Relaxed structures: AgAu on amorphous SiO2

The learned potential PET-MAD made the oxide and the electrode by melting and quenching. DFT then relaxed the atoms toward forces of 0.1 eV/Å.

A periodic stack of oxide and electrode (Ag36Au35O68Si34), relaxed in r2SCAN:
173
Lattice="10.5 0 0 0 10.5 0 0 0 26.3522" pbc="T T T"
Si 5.631 1.353 0.063
Si 2.488 7.567 0.156
O 6.76 7.968 0.217
O 2.009 6.022 0.318
O 4.198 2.019 0.353
Si 5.291 8.709 0.361
O 9.247 9.115 0.398
O 8.54 3.449 0.604
Si 2.997 2.82 1.062
Si 8.146 8.165 1.075
O 6.685 1.647 1.246
O 2.087 8.552 1.386
O 8.943 6.813 1.563
Si 8.051 2.352 1.755
O 2.007 1.849 1.891
O 4.935 8.869 1.922
O 9.152 1.19 2.113
O 3.634 3.899 2.104
O 7.613 8.868 2.424
Si 1.828 9.117 2.901
O 0.252 9.623 2.91
Si 6.101 9.005 2.99
Si 9.245 6.419 3.102
O 7.678 3.007 3.205
Si 9.812 0.383 3.383
Si 1.976 1.47 3.46
O 2.603 10.454 3.473
O 10.446 5.348 3.555
Si 3.78 3.882 3.72
O 6.091 10.443 3.698
O 7.862 5.923 3.798
O 2.425 7.904 3.814
O 0.44 1.411 4.032
O 5.813 7.781 3.973
O 2.79 2.657 4.245
O 5.256 3.43 4.164
O 9.882 7.535 4.171
O 3.468 5.38 4.273
O 8.658 0.008 4.491
Si 6.768 3.034 4.558
Si 2.959 6.806 4.886
Si 7.086 0.096 4.98
Si 0.082 6.258 4.981
O 6.819 1.635 5.419
Si 7.843 5.644 5.417
O 7.324 4.134 5.601
O 1.54 6.422 5.648
Si 5.778 7.847 5.574
O 4.172 7.453 5.83
O 6.498 9.336 5.936
O 9.385 5.756 5.979
O 6.801 6.7 6.103
Ag 0.273 2.088 6.611
Ag 3.138 1.979 6.886
Ag 1.507 0.062 7.926
Au 1.674 3.969 8.106
Ag 7.684 8.424 8.217
Au 9.209 0.435 8.307
Ag 6.821 2.078 8.284
Ag 3.644 6.253 8.353
Ag 4.587 3.648 8.514
Ag 4.497 0.224 8.629
Au 9.307 3.284 8.558
Au 10.351 8.408 8.742
Au 9.021 5.952 8.996
Au 6.284 5.777 9.1
Au 2.605 8.578 9.435
Au 1.201 6.077 9.675
Ag 5.314 8.215 9.773
Ag 2.65 2.052 9.859
Au 7.03 10.43 10.076
Au 0.829 10.483 10.646
Au 7.475 3.844 10.686
Au 5.293 2.013 10.79
Au 9.149 1.625 10.944
Ag 0.646 3.653 10.927
Ag 3.787 5.12 10.877
Ag 8.227 8.06 10.911
Au 3.553 10.403 11.457
Au 0.589 7.89 11.642
Au 9.362 5.722 11.847
Au 6.138 6.315 12.02
Ag 3.504 7.674 12.163
Au 5.92 9.238 12.477
Au 3.02 3.11 12.677
Ag 1.607 5.597 12.77
Ag 9.395 9.927 12.758
Au 7.149 1.229 12.887
Au 0.725 1.613 12.867
Au 5.742 3.659 12.945
Ag 8.921 3.412 13.243
Ag 1.782 9.442 13.556
Au 7.942 7.808 13.755
Ag 4.461 0.879 13.908
Ag 4.196 5.755 14.151
Au 7.055 5.34 14.63
Ag 9.874 6.023 14.593
Ag 4.265 8.675 14.793
Ag 1.158 3.791 14.867
Ag 9.4 1.16 14.999
Ag 6.91 10.078 15.132
Au 1.933 1.093 15.229
Ag 1.944 7.022 15.22
Ag 10.094 8.895 15.297
Ag 6.728 2.471 15.379
Ag 3.963 3.226 15.372
Ag 9.085 3.775 16.012
Au 6.436 7.498 16.202
Au 5.438 4.991 17.101
Au 2.736 5.091 17.292
Au 3.135 10.202 17.317
Au 0.146 5.585 17.398
Ag 3.89 7.567 17.439
Ag 0.324 0.282 17.469
Ag 8.095 0.802 17.554
Ag 5.133 1.84 17.608
Au 1.107 8.157 17.643
Au 2.387 2.379 17.66
Au 8.666 8.602 17.711
Ag 5.844 9.644 17.748
Au 8.021 5.939 17.88
Au 7.421 3.317 18.169
Ag 10.231 2.875 18.313
O 3.499 9.792 20.307
O 3.576 2.159 20.439
O 4.86 4.646 20.409
O 8.082 0.512 20.502
O 5.213 7.411 20.538
O 10.206 9.222 20.665
O 6.049 2.378 20.988
Si 4.731 8.926 20.973
O 5.828 10.149 21.005
Si 3.166 0.722 21.073
Si 4.641 3.193 21.129
O 1.557 0.719 21.227
Si 6.742 0.969 21.321
Si 5.146 5.965 21.347
Si 8.844 9.851 21.351
Si 0.611 10.048 21.784
O 7.776 8.806 22.004
O 6.447 5.504 22.285
O 3.869 6.035 22.365
O 9.76 0.141 22.498
O 3.952 0.709 22.528
O 4.22 8.643 22.492
O 4.108 3.492 22.653
O 7.312 1.188 22.834
O 1.425 9.126 22.821
Si 3.808 4.869 23.495
Si 7.191 8.71 23.536
Si 4.362 9.926 23.458
Si 6.517 5.718 23.937
O 5.955 9.771 23.86
O 6.53 7.325 23.956
Si 7.664 1.705 24.315
O 8.659 2.982 24.306
O 2.377 4.935 24.252
O 8.577 8.847 24.348
Si 1.674 9.354 24.402
O 5.098 5.114 24.494
O 3.183 9.967 24.592
O 7.749 5.22 24.906
O 0.424 10.195 25.019
O 6.239 1.995 25.052
O 1.665 7.952 25.17
O 8.453 0.688 25.303
Si 9.36 9.866 25.322
Si 8.857 4.116 25.457
O 10.39 4.726 25.453
Si 1.525 4.829 25.647
O 4.085 7.78 26.156
O 2.041 3.464 26.31
O 5.415 10.256 26.255

A periodic stack of oxide and electrode (Ag36Au35O68Si34), relaxed in r2SCAN:
173
Lattice="10.5 0 0 0 10.5 0 0 0 27.2042" pbc="T T T"
O 3.699 0.127 0.13
O 2.752 3.701 0.6
O 5.335 8.629 0.865
O 10.105 7.662 1.017
Si 6.738 7.851 1.017
Si 0.59 6.393 1.218
O 7.877 8.942 1.349
Si 4.312 9.783 1.337
O 10.258 5.014 1.444
O 1.75 1.445 1.877
O 10.108 10.198 1.892
Si 2.495 2.907 2.01
Si 9.358 8.764 1.964
O 3.048 8.979 1.961
O 6.582 6.702 2.187
O 5.064 0.391 2.259
O 9.943 2.417 2.34
Si 0.299 1.023 2.527
O 1.488 6.856 2.501
Si 10.425 3.943 2.655
O 3.876 2.658 2.803
O 1.528 3.824 2.941
O 4.014 6.638 2.871
Si 2.783 7.708 2.926
Si 5.499 7.033 3.343
Si 4.614 1.373 3.452
O 9.14 8.178 3.468
O 5.609 8.673 3.622
O 9.677 4.681 3.85
O 0.535 0.576 4.084
O 5.852 1.999 4.308
O 3.675 0.496 4.433
O 2.673 8.381 4.398
O 8.586 2.029 4.549
O 7.308 4.279 4.939
O 5.767 6.73 4.944
Si 7.122 2.643 5.007
Si 8.894 8.085 5.074
Si 8.829 4.896 5.191
Si 5.892 8.376 5.228
Si 3.255 9.653 5.241
O 8.908 6.496 5.515
O 7.442 8.71 5.569
Si 0.423 10.44 5.574
O 10.044 9.069 5.675
O 4.646 9.118 5.99
Si 9.112 2.236 6.121
O 1.943 10.128 6.102
O 9.554 3.829 6.259
O 10.21 1.122 6.487
O 7.492 2.195 6.594
Ag 4.225 4.208 7.526
Ag 1.461 4.442 7.5
Ag 2.778 1.938 7.895
Ag 5.823 1.891 8.374
Ag 7.054 9.642 8.733
Ag 2.179 8.2 8.793
Au 9.872 8.911 8.85
Ag 5.074 7.522 8.934
Ag 4.178 10.213 8.98
Au 7.888 6.897 9.053
Au 0.152 6.202 9.251
Ag 1.337 0.264 9.533
Au 8.711 4.179 9.465
Au 5.968 4.885 9.495
Ag 2.978 5.598 9.552
Ag 9.095 1.075 9.839
Ag 0.839 3.143 9.89
Ag 3.961 2.77 10.236
Au 6.886 2.566 10.823
Au 8.364 8.925 11.191
Au 6.012 10.465 11.241
Au 3.493 7.892 11.417
Au 0.657 8.299 11.374
Au 3.264 0.358 11.604
Au 6.185 7.024 11.598
Ag 8.963 6.098 11.792
Au 1.296 5.497 11.874
Ag 4.211 4.981 12.039
Au 9.452 3.105 12.129
Au 0.388 0.644 12.196
Ag 2.107 2.882 12.437
Ag 6.938 4.333 12.855
Au 8.181 0.627 12.96
Au 4.999 2.255 12.957
Ag 5.185 9.064 13.473
Au 2.095 9.371 13.567
Ag 8.092 8.327 13.795
Ag 0.202 7.237 13.901
Ag 3.094 6.678 13.969
Au 0.689 4.366 14.45
Au 5.949 6.425 14.354
Au 3.417 3.902 14.744
Au 8.587 5.502 14.74
Au 0.634 1.531 14.941
Au 8.635 2.741 14.879
Au 3.366 1.093 14.964
Au 6.126 0.942 15.149
Ag 6.122 3.863 15.614
Ag 8.663 10.432 15.648
Au 3.567 8.846 15.87
Au 6.357 8.634 16.031
Ag 0.81 9.379 15.957
Ag 1.363 6.511 16.28
Au 9.145 7.67 16.323
Ag 4.215 6.013 16.424
Ag 0.948 3.868 17.401
Ag 9.375 1.932 17.494
Ag 3.721 3.136 17.577
Ag 8.373 4.646 17.558
Au 1.577 0.999 17.699
Au 4.251 0.32 17.89
Au 6.463 2.408 17.987
Au 6.932 10.131 18.243
Ag 9.701 9.664 18.322
Au 4.779 7.95 18.387
Ag 2.023 8.649 18.392
Ag 5.696 5.108 18.518
Ag 7.528 7.333 18.53
Au 2.682 5.806 18.645
Ag 10.349 6.5 18.569
Ag 8.243 1.288 19.882
O 0.374 3.023 20.095
O 2.73 1.892 20.771
O 5.212 0.693 21.03
O 6.36 5.377 21.032
Si 1.151 1.919 21.074
O 0.522 0.417 21.178
O 0.248 8.116 21.267
Si 10.473 3.947 21.42
Si 4.153 1.886 21.503
O 8.848 3.982 21.469
O 4.839 3.325 21.56
O 0.499 5.463 21.718
Si 7.775 5.136 21.868
O 8.62 6.513 21.919
Si 10.214 6.827 22.127
Si 0.394 9.56 22.06
Si 5.493 4.62 22.244
O 0.785 2.885 22.384
Si 5.096 0.02 22.526
O 4.367 9.079 22.632
O 9.513 9.583 22.946
O 4.014 1.201 23
O 1.728 9.443 22.965
O 6.894 4.51 23.134
O 4.335 5.327 23.089
O 6.456 0.117 23.393
Si 3.079 8.871 23.63
O 10.337 7.269 23.712
O 2.941 7.309 24.015
Si 9.355 8.502 24.18
O 0.006 1.419 24.423
Si 4.006 6.161 24.441
O 7.91 7.796 24.375
O 5.389 6.892 24.88
Si 6.52 0.283 25.02
O 3.406 9.698 24.965
O 7.971 0.889 25.44
Si 6.652 7.749 25.398
Si 9.574 0.583 25.518
O 5.219 1.134 25.495
O 9.735 9.444 25.461
O 2.501 1.587 25.571
Si 0.962 2.071 25.625
O 3.368 5.161 25.56
O 6.301 9.309 25.642
Si 3.711 0.546 25.796
O 1.086 3.688 25.807
Si 2.191 4.639 26.574
O 10.453 1.3 26.736
O 7.079 7.116 26.825
O 1.53 6.021 27.144

A periodic stack of oxide and electrode (Ag36Au35O68Si34), relaxed in r2SCAN:
173
Lattice="10.5 0 0 0 10.5 0 0 0 27.6075" pbc="T T T"
Si 2.576 5.196 0.175
O 0.287 1.908 0.495
Si 1.289 9.39 0.502
O 1.002 5.346 0.585
Si 10.475 6.609 0.597
O 0.792 7.941 0.97
O 3.412 4.387 1.328
O 5.864 8.202 1.281
Si 3.547 2.756 1.487
O 9.277 6.474 1.664
O 1.315 10.373 1.778
Si 0.863 1.425 1.946
O 4.804 2.111 2.26
O 2.19 2.292 2.251
O 6.602 0.051 2.419
Si 6.382 8.926 2.628
O 10.219 1.564 3.089
Si 8.909 7.002 3.144
O 7.786 8.199 3.102
Si 5.883 1.323 3.172
O 5.12 8.742 3.646
O 6.831 2.506 3.756
O 8.335 5.711 3.931
O 10.327 7.367 3.892
O 2.829 10.343 4.341
O 5.256 0.632 4.504
Si 9.985 2.03 4.638
O 10.039 3.659 4.617
Si 4.355 9.78 4.646
O 4.098 4.279 4.719
O 1.768 5.559 4.904
Si 9.039 4.846 5.109
Si 0.643 6.722 5.168
Si 7.2 2.694 5.339
O 0.705 1.303 5.434
O 8.543 1.683 5.386
Si 2.196 0.649 5.64
Si 3.213 5.353 5.658
O 7.791 4.128 5.83
O 3.226 1.878 5.94
Si 4.215 3.148 5.943
O 1.368 7.933 5.923
O 9.936 5.91 5.977
O 4.228 9.107 6.098
O 5.77 2.667 6.168
O 3.619 6.79 6.205
Si 2.856 8.289 6.707
O 2.088 10.058 6.83
O 3.445 4.259 6.942
Ag 10.214 9.789 7.14
Ag 8.304 7.791 7.202
Au 2.324 7.699 9.028
Ag 0.144 5.53 9.233
Au 9.216 0.673 9.33
Au 8.546 3.386 9.273
Ag 5.794 3.997 9.348
Ag 2.932 4.766 9.266
Au 7.816 6.101 9.34
Ag 4.379 9.634 9.256
Au 1.546 0.003 9.446
Au 6.436 1.19 9.386
Ag 3.679 1.936 9.359
Ag 0.835 2.737 9.351
Ag 9.924 8.307 9.409
Au 7.108 8.906 9.402
Ag 3.491 6.395 11.556
Ag 0.707 7.105 11.63
Ag 4.164 3.584 11.693
Au 1.39 4.344 11.713
Au 6.266 5.629 11.71
Au 5.517 8.419 11.712
Ag 2.744 9.171 11.69
Ag 7.651 0.018 11.826
Ag 4.817 0.717 11.756
Ag 2.028 1.524 11.793
Au 9.705 2.188 11.84
Ag 6.932 2.82 11.78
Au 9.092 4.95 11.752
Au 8.376 7.719 11.817
Au 10.424 9.851 11.805
Ag 4.597 5.164 14.091
Au 1.821 5.92 14.086
Ag 6.68 7.291 14.148
Au 3.887 8.012 14.076
Au 3.132 0.256 14.21
Au 0.382 1.013 14.238
Ag 5.266 2.366 14.158
Ag 2.48 3.083 14.158
Au 10.194 3.8 14.215
Ag 7.394 4.438 14.154
Au 9.504 6.622 14.226
Ag 1.025 8.713 14.184
Au 5.917 10.065 14.219
Au 8.048 1.636 14.285
Au 8.759 9.408 14.31
Au 4.989 6.825 16.433
Ag 3.613 1.87 16.52
Ag 2.929 4.667 16.479
Au 7.757 6.099 16.528
Au 2.221 7.49 16.453
Au 6.446 1.251 16.643
Ag 5.712 3.961 16.576
Ag 0.095 5.383 16.585
Ag 1.462 10.285 16.637
Ag 8.501 3.29 16.671
Au 9.876 8.296 16.734
Ag 7.054 9.007 16.657
Au 0.731 2.541 16.755
Ag 9.187 0.518 16.94
Au 4.793 0.546 18.715
Ag 0.687 7.061 18.848
Au 2.796 9.028 18.769
Ag 2.13 1.35 18.909
Ag 1.397 4.23 18.896
Ag 8.99 4.987 18.872
Au 6.183 5.566 18.856
Au 3.452 6.193 18.941
Ag 8.2 7.707 18.904
Au 5.457 8.339 18.853
Au 4.147 3.431 18.952
O 7.63 1.276 20.467
O 9.995 2.316 20.997
O 10.073 10.149 21.023
Si 9.104 0.963 21.204
O 0.108 7.385 21.368
O 0.687 4.69 21.655
O 5.73 10.448 21.782
Si 6.84 1.131 21.931
Si 10.324 8.874 22.043
Si 10.464 3.305 22.183
Si 0.69 6.182 22.346
O 8.317 0.831 22.649
O 2.16 6.693 22.809
O 8.902 8.694 22.757
O 6.15 2.223 22.941
O 3.798 8.798 22.86
O 1.121 9.084 23.03
O 0.93 2.41 23.135
O 9.206 3.781 23.117
Si 5.091 9.725 23.108
Si 2.428 8.167 23.467
O 10.238 6.084 23.664
O 6.357 8.903 23.684
Si 7.936 8.797 24.027
O 4.658 0.422 24.124
Si 5.536 1.775 24.4
Si 9.634 4.741 24.373
Si 0.86 2.496 24.758
O 8.081 7.417 24.795
O 8.412 9.985 25.002
O 4.674 2.934 25.112
O 0.38 4.01 25.115
O 2.575 7.997 25.074
O 10.289 1.52 25.438
O 2.277 2.071 25.354
O 8.436 5.018 25.419
O 6.66 1.374 25.48
Si 3.416 2.897 26.129
Si 8.323 6.512 26.072
Si 7.562 0.232 26.154
O 4.885 8.062 26.346
O 2.851 4.379 26.408
Si 3.295 7.987 26.533
O 9.76 6.781 26.764
Si 10.114 0.987 26.948
O 6.803 9.574 26.953
O 0.246 10.001 27.034
O 7.107 6.831 27.083
O 8.531 0.946 27.219
Si 6.172 8.146 27.313
O 3.075 6.68 27.449
O 2.736 9.24 27.397
O 3.69 2.19 27.562

A periodic stack of oxide and electrode (Ag36Au35O68Si34), relaxed in r2SCAN:
173
Lattice="10.5 0 0 0 10.5 0 0 0 26.6785" pbc="T T T"
O 5.674 5.324 0.122
Si 6.941 4.321 0.176
Si 4.13 5.725 0.406
O 8.303 5.064 0.634
O 2.228 2.341 0.726
O 10.177 3.124 0.665
O 8.142 9.806 1.006
O 6.721 3.107 1.226
O 0.309 5.641 1.23
O 3.968 7.117 1.225
Si 2.968 8.386 1.234
Si 9.648 4.509 1.335
O 3.505 4.579 1.345
Si 3.115 3.104 1.83
O 1.532 7.932 1.831
O 4.448 2.217 2.024
O 9.369 7.692 1.964
O 3.613 9.562 2.126
Si 0.301 6.959 2.183
Si 8.686 9.097 2.353
Si 5.932 2.609 2.544
O 9.352 4.327 2.927
O 2.185 3.291 3.137
O 9.855 9.881 3.151
O 6.792 1.435 3.303
O 7.389 9.02 3.313
O 5.714 3.781 3.659
O 0.307 6.406 3.72
O 6.637 6.5 3.667
Si 3.865 9.731 3.699
O 0.047 1.756 3.758
O 4.309 0.723 4.148
Si 9.963 5.106 4.227
Si 6.434 8.059 4.167
O 4.935 8.62 4.186
Si 1.188 2.785 4.289
Si 10.018 0.371 4.41
O 2.439 9.611 4.46
Si 7.224 1.27 4.887
O 0.463 4.067 4.973
O 8.591 0.51 5.112
O 8.731 5.558 5.181
Si 7.217 6.115 5.175
O 2.053 1.877 5.298
Si 5.93 3.625 5.265
O 7.314 2.786 5.466
Si 2.074 0.26 5.572
Si 4.611 1.092 5.729
O 7.025 7.676 5.679
O 0.477 10.411 5.666
O 6.129 0.502 5.831
O 4.72 2.72 5.879
O 6.187 5.083 5.902
O 3.425 0.29 6.536
Ag 0.514 8.201 8.205
Ag 10.324 0.552 8.302
Ag 1.256 5.272 8.303
Ag 9.677 3.362 8.401
Ag 8.924 6.178 8.433
Ag 8.202 8.982 8.578
Ag 7.471 1.281 8.715
Au 1.943 2.478 8.736
Ag 6.759 4.101 8.799
Ag 5.918 6.908 8.86
Au 4.688 1.906 9.149
Au 5.375 9.695 9.088
Ag 3.898 4.662 9.188
Au 3.1 7.381 9.207
Ag 2.545 10.176 9.35
Ag 0.411 6.684 10.527
Ag 10.307 9.553 10.603
Au 9.481 1.796 10.74
Ag 8.75 4.636 10.801
Au 7.888 7.359 10.935
Ag 1.079 3.64 11.064
Au 7.355 10.144 11.136
Ag 6.639 2.436 11.239
Ag 5.78 5.227 11.302
Ag 4.994 8.064 11.369
Ag 3.83 2.99 11.658
Ag 1.782 0.854 11.897
Au 2.877 5.695 11.868
Au 2.209 8.516 11.879
Ag 0.118 5.372 12.921
Au 9.857 8.081 12.898
Au 9.482 0.362 13.089
Ag 8.863 3.11 13.181
Au 7.763 5.771 13.326
Ag 7.018 8.531 13.434
Au 6.645 0.827 13.649
Ag 5.815 3.521 13.771
Ag 4.893 6.229 13.828
Au 3.912 1.23 13.911
Ag 4.205 8.953 13.884
Ag 2.97 3.851 14.261
Au 2.091 6.491 14.548
Au 1.383 9.142 14.545
Au 1.195 1.378 14.61
Ag 0.289 3.908 15.244
Ag 9.804 6.56 15.355
Ag 9.086 9.203 15.431
Ag 8.966 1.5 15.564
Au 7.886 4.193 15.595
Ag 6.888 6.918 15.828
Ag 6.272 9.638 15.929
Au 6.071 1.941 16.411
Au 5.122 4.554 16.446
Au 3.492 9.976 16.37
Au 4.116 7.131 16.475
Au 3.334 2.219 16.807
Au 0.705 10.175 17.114
Au 2.397 4.78 17.165
Au 1.354 7.335 17.343
Au 0.642 2.38 17.606
Au 10.188 5.023 17.822
Au 8.335 2.712 17.963
Au 9.079 7.702 17.966
Au 8.421 10.434 17.978
Au 7.427 5.388 18.14
Au 5.565 0.182 18.439
Au 6.325 7.958 18.471
Au 3.553 8.412 18.82
Ag 2.73 0.568 18.964
Ag 0.874 8.886 19.532
O 4.314 4.197 19.69
O 2.036 2.452 20.709
O 6.851 3.462 20.735
Si 3.108 3.756 20.747
O 9.714 3.469 20.8
Ag 5.139 9.402 20.765
Si 5.439 4.27 20.926
O 1.787 4.758 20.912
O 8.369 1.27 21.185
Si 0.792 3.47 21.249
Si 8.258 2.893 21.35
O 9.844 9.375 21.268
O 5.792 5.79 21.398
O 8.036 7.203 21.541
O 4.268 3.653 21.95
Si 9.118 0.168 22.068
Si 8.99 8.302 22.215
Si 6.763 6.608 22.384
O 8.1 3.173 22.936
O 0.7 3.251 22.855
O 8.154 9.594 22.861
O 10.122 0.859 23.124
O 6.113 7.916 23.102
O 9.88 7.561 23.334
O 1.588 5.522 23.587
O 7.287 5.631 23.551
Si 0.629 4.311 24.051
Si 8.055 4.311 24.076
O 2.719 7.796 24.058
O 4.459 9.779 24.172
O 9.593 4.705 24.392
Si 5.78 8.791 24.426
Si 10.376 0.442 24.675
O 0.541 9.474 24.678
Si 2.131 6.464 24.759
Si 10.309 8.036 24.834
Si 3.59 8.706 25.062
O 6.827 9.59 25.312
O 7.258 3.753 25.362
O 1.305 3.864 25.437
O 8.981 0.416 25.478
O 0.815 1.415 25.5
O 0.788 6.978 25.54
O 4.946 7.83 25.451
O 3.213 5.808 25.746
O 8.998 8.25 25.745
Si 8.221 9.636 26.088
O 2.8 9.036 26.425
Si 0.978 2.68 26.47

A periodic stack of oxide and electrode (Ag36Au35O68Si34), relaxed in r2SCAN:
173
Lattice="10.5 0 0 0 10.5 0 0 0 27.2389" pbc="T T T"
O 5.569 4.172 0.036
Si 0.683 5.865 0.236
O 1.257 1.576 0.331
Si 0.33 2.923 0.498
O 7.398 9.621 0.478
O 4.503 8.001 0.667
O 0.784 9.51 0.842
O 0.925 4.379 0.852
Si 5.469 4.969 1.426
O 0.242 6.949 1.369
O 6.708 6.089 1.519
O 4.001 5.629 1.617
O 9.733 2.667 1.676
Si 0.921 8.316 1.938
Si 3.901 7.234 1.954
Si 7.404 9.984 2.023
O 6.151 0.547 2.123
O 2.445 7.87 2.276
O 8.877 0.06 2.423
O 6.062 4.205 2.779
O 8.745 4.811 2.877
Si 7.241 5.378 2.913
O 7.127 8.75 3.039
Si 9.491 3.404 3.095
O 4.806 7.372 3.273
O 0.199 8.895 3.298
Si 5.36 0.713 3.503
Si 9.97 10.327 3.609
O 4.111 1.723 3.746
O 0.65 0.972 3.793
O 0.422 3.586 3.862
Si 6.203 7.789 3.981
O 8.597 2.493 4.095
O 7.095 6.41 4.136
O 4.845 9.783 4.07
O 6.501 1.176 4.559
Si 0.838 2.299 4.769
O 9.107 0.006 5.006
Si 3.637 1.711 5.333
Si 8.837 1.578 5.428
O 2.283 2.561 5.411
O 5.919 8.204 5.537
Si 4.654 9.469 5.722
O 3.415 0.199 5.875
O 10.268 2.125 6.002
Si 6.201 1.361 6.137
O 4.893 2.339 6.229
Ag 3.11 7.634 6.393
O 7.703 1.812 6.595
O 5.779 10.385 6.676
Ag 0.304 7.306 6.789
Ag 7.181 7.703 7.558
Ag 9.239 5.68 8.537
Ag 1.964 5.964 8.486
Ag 2.055 8.938 8.545
Ag 4.518 7.245 8.756
Ag 9.157 2.744 8.944
Ag 9.653 8.481 8.975
Ag 5.471 10.004 8.958
Au 6.498 5.37 9.122
Au 3.986 4.128 9.223
Au 0.437 0.593 9.333
Ag 6.327 2.602 9.497
Au 8.109 0.234 9.611
Ag 3.274 1.229 9.555
Ag 1.253 3.429 9.807
Au 7.189 8.046 10.306
Au 0.372 6.021 10.733
Ag 3.676 9.057 10.794
Au 8.321 4.377 10.951
Ag 3.229 6.089 11.131
Au 0.84 8.886 11.161
Ag 5.836 0.737 11.413
Ag 3.669 2.942 11.788
Ag 1.079 1.391 11.862
Ag 8.64 1.721 11.923
Au 5.965 6.089 12.005
Au 8.825 9.434 12.434
Au 8.708 6.689 12.546
Au 1.254 4.136 12.745
Ag 6.285 3.355 12.841
Au 6.128 8.778 12.833
Ag 3.574 0.312 12.974
Au 0.976 6.894 13.305
Au 3.523 7.96 13.283
Au 9.04 4.005 13.608
Ag 3.871 5.045 13.719
Au 1.097 9.712 13.78
Au 6.577 0.731 14.093
Au 1.416 1.998 14.526
Au 9.225 1.378 14.638
Au 6.46 5.578 14.726
Ag 4.207 2.286 14.791
Au 9.247 9.159 15.229
Au 9.167 6.343 15.271
Ag 1.508 4.88 15.446
Au 4.502 9.874 15.432
Au 6.915 2.963 15.766
Au 4.057 7.082 15.805
Ag 6.729 8.164 15.764
Ag 1.277 7.645 15.914
Au 1.941 10.468 16.353
Ag 9.626 3.755 16.459
Ag 4.511 4.429 16.518
Ag 7.523 0.261 16.905
Au 2.24 2.78 17.218
Au 7.422 5.53 17.43
Au 10.261 1.309 17.498
Ag 5.034 1.793 17.655
Ag 10.162 6.187 17.883
Au 10.461 8.974 17.937
Ag 2.5 5.595 18.032
Au 2.764 8.376 18.172
Au 5.302 9.581 18.229
Ag 7.809 2.567 18.427
Au 5.16 6.83 18.417
Ag 7.755 8.15 18.477
Ag 2.8 0.573 18.904
Ag 5.495 4.17 19.045
Au 8.887 10.473 19.578
O 8.834 3.994 20.088
O 0.643 5.514 20.311
O 0.891 2.825 20.44
Si 10.402 4.076 20.688
O 1.953 0.384 21.243
O 1.952 7.953 21.286
Si 8.246 4.393 21.634
Si 1.312 6.444 21.559
Si 1.068 1.755 21.707
O 8.05 5.985 21.669
Si 9.293 10.062 21.917
O 10.111 1.195 22.036
O 8.603 8.459 22.002
O 2.426 5.37 22.093
Si 1.704 9.425 22.055
O 6.925 3.637 22.155
O 9.764 4.077 22.227
O 0.054 6.678 22.51
O 7.921 0.172 22.589
Si 8.959 7.019 22.57
O 0.2 9.432 22.583
O 1.897 2.739 22.774
O 4.343 3.65 22.892
Si 2.778 4.099 23.079
Si 5.848 3.235 23.348
O 2.671 9.584 23.344
O 6.054 1.651 23.643
Si 7.445 0.84 23.934
O 8.584 6.587 24.086
O 8.605 1.882 24.424
O 2.526 4.785 24.554
O 6.186 4.014 24.709
O 1.948 7.512 24.669
Si 2.367 9.095 24.857
O 7.328 10.273 25.148
Si 2.677 6.204 25.342
O 4.239 6.571 25.564
O 1.301 10.074 25.609
Si 8.758 6.489 25.677
O 3.729 9.156 25.72
O 6.18 8.143 25.896
Si 8.945 2.03 25.986
Si 6.789 4.074 26.204
O 7.686 5.414 26.246
O 10.171 5.93 26.226
O 8.69 8.042 26.168
Si 7.445 9.073 26.221
O 10.12 3.095 26.284
Si 4.66 7.963 26.298
O 9.564 0.618 26.601
O 7.592 2.705 26.617
O 2.127 6.21 26.86
Si 0.616 0.175 26.963
